Relaxed structures: P63/mmc MnAs(10-10) on I-42m Cu2HgGeS4(001)

3 cells of MnAs(10-10) on 2 of Cu2HgGeS4(001), with [0001] along [100]; the film is strained by −2.0% and −3.4% in the plane and +3.0% along its normal. The learned potential PET-MAD placed the film on the substrate, for up to three pairs of terminations. DFT then relaxed up to 6 Å on each side of the interface, with the rest of the substrate held and the rest of the film rigid, and the same atoms of each slab alone.

The interface (24 As, 20 Cu, 10 Ge, 10 Hg, 24 Mn and 40 S atoms), relaxed in r2SCAN+rVV10:
128
Lattice="5.4911 0 0 0 10.9823 0 0 0 51.84" pbc="T T F"
Cu 0.001 2.759 6.507
Cu 0.001 8.25 6.507
S 3.838 1.435 6.638
S 1.667 4.066 6.638
S 3.838 6.927 6.638
S 1.667 9.557 6.638
Hg 5.489 0 7.974
Hg 5.489 5.491 7.974
Ge 2.746 2.746 8.102
Ge 2.746 8.237 8.102
S 1.494 1.497 9.495
S 4.003 3.991 9.496
S 1.494 6.988 9.495
S 4.003 9.482 9.496
Cu 0.002 2.743 10.682
Cu 2.748 5.487 10.67
Cu 0.002 8.234 10.682
Cu 2.748 10.978 10.67
S 4.255 1.236 11.871
S 1.236 4.255 11.871
S 4.255 6.727 11.871
S 1.236 9.747 11.871
Ge 0 0 13.286
Hg 2.746 2.746 13.286
Ge 0 5.491 13.286
Hg 2.746 8.237 13.286
S 1.236 1.236 14.701
S 4.255 4.255 14.701
S 1.236 6.727 14.701
S 4.255 9.747 14.701
Cu 2.746 0 15.896
Cu 0 2.746 15.896
Cu 2.746 5.491 15.896
Cu 0 8.237 15.896
S 3.981 1.51 17.091
S 1.51 3.981 17.091
S 3.981 7.001 17.091
S 1.51 9.472 17.091
Hg 0 0 18.506
Ge 2.746 2.746 18.506
Hg 0 5.491 18.506
Ge 2.746 8.237 18.506
S 1.51 1.51 19.921
S 3.981 3.981 19.921
S 1.51 7.001 19.921
S 3.981 9.472 19.921
Cu 2.746 0 21.116
Cu 0 2.746 21.116
Cu 2.746 5.491 21.116
Cu 0 8.237 21.116
S 4.255 1.236 22.311
S 1.236 4.255 22.311
S 4.255 6.727 22.311
S 1.236 9.747 22.311
Ge 0 0 23.726
Hg 2.746 2.746 23.726
Ge 0 5.491 23.726
Hg 2.746 8.237 23.726
S 1.236 1.236 25.141
S 4.255 4.255 25.141
S 1.236 6.727 25.141
S 4.255 9.747 25.141
Cu 0.001 2.745 26.35
Cu 2.75 5.494 26.348
Cu 0 8.236 26.335
Cu 2.738 10.976 26.349
S 3.996 1.489 27.537
S 1.494 4.002 27.54
S 4.024 6.975 27.538
S 1.465 9.498 27.538
Ge 2.745 2.744 28.918
Ge 2.741 8.233 28.877
Hg 0.015 0.054 29.089
Hg 5.465 5.434 29.09
S 1.66 6.905 30.33
S 3.829 9.556 30.329
S 1.59 1.521 30.382
S 3.903 3.96 30.387
Cu -0.001 8.23 30.797
Cu 0.001 2.737 31.511
As 5.423 0.891 33.113
As 0.091 4.58 33.112
As 0.011 8.226 33.198
Mn 1.34 2.71 34.235
Mn 4.174 2.761 34.232
Mn 4.181 6.361 34.242
Mn 1.333 10.092 34.242
Mn 1.37 6.395 34.289
Mn 4.144 10.057 34.288
As 2.766 0.921 35.281
As 2.75 4.549 35.281
As 2.757 8.226 35.281
As 0.01 2.735 36.443
As 5.488 6.392 36.459
As 0.025 10.059 36.459
Mn 1.389 0.912 37.514
Mn 4.13 0.903 37.512
Mn 1.384 4.566 37.51
Mn 4.125 4.558 37.515
Mn 1.387 8.217 37.514
Mn 4.128 8.234 37.514
As 2.757 2.734 38.618
As 2.757 6.395 38.618
As 2.757 10.056 38.618
As 0.011 0.904 39.728
As 0.011 4.565 39.728
As 0.011 8.226 39.728
Mn 1.384 2.734 40.839
Mn 4.13 2.734 40.839
Mn 1.384 6.395 40.839
Mn 4.13 6.395 40.839
Mn 1.384 10.056 40.839
Mn 4.13 10.056 40.839
As 2.757 0.904 41.95
As 2.757 4.565 41.95
As 2.757 8.226 41.95
As 0.011 2.734 43.061
As 0.011 6.395 43.061
As 0.011 10.056 43.061
Mn 1.384 0.904 44.171
Mn 4.13 0.904 44.171
Mn 1.384 4.565 44.171
Mn 4.13 4.565 44.171
Mn 1.384 8.226 44.171
Mn 4.13 8.226 44.171
As 2.757 2.734 45.282
As 2.757 6.395 45.282
As 2.757 10.056 45.282

The strained slab of P63/mmc MnAs(10-10) alone (24 As and 24 Mn atoms), relaxed in r2SCAN+rVV10:
48
Lattice="5.4911 0 0 0 10.9823 0 0 0 25.6" pbc="T T F"
As 0.014 0.901 6.734
As 0.014 4.562 6.734
As 0.014 8.222 6.734
Mn 1.341 2.731 7.877
Mn 4.177 2.731 7.874
Mn 1.341 6.392 7.877
Mn 4.177 6.392 7.874
Mn 1.341 10.053 7.877
Mn 4.177 10.053 7.874
As 2.76 0.901 8.898
As 2.76 4.562 8.898
As 2.76 8.222 8.898
As 0.013 2.731 10.078
As 0.013 6.392 10.078
As 0.013 10.053 10.078
Mn 1.39 0.901 11.137
Mn 4.129 0.901 11.139
Mn 1.39 4.562 11.137
Mn 4.129 4.562 11.139
Mn 1.39 8.222 11.137
Mn 4.129 8.222 11.139
As 2.759 2.731 12.245
As 2.759 6.392 12.245
As 2.759 10.053 12.245
As 0.013 0.901 13.355
As 0.013 4.562 13.355
As 0.013 8.222 13.355
Mn 1.386 2.731 14.466
Mn 4.131 2.731 14.466
Mn 1.386 6.392 14.466
Mn 4.131 6.392 14.466
Mn 1.386 10.053 14.466
Mn 4.131 10.053 14.466
As 2.759 0.901 15.577
As 2.759 4.562 15.577
As 2.759 8.222 15.577
As 0.013 2.731 16.688
As 0.013 6.392 16.688
As 0.013 10.053 16.688
Mn 1.386 0.901 17.798
Mn 4.131 0.901 17.798
Mn 1.386 4.562 17.798
Mn 4.131 4.562 17.798
Mn 1.386 8.222 17.798
Mn 4.131 8.222 17.798
As 2.759 2.731 18.909
As 2.759 6.392 18.909
As 2.759 10.053 18.909
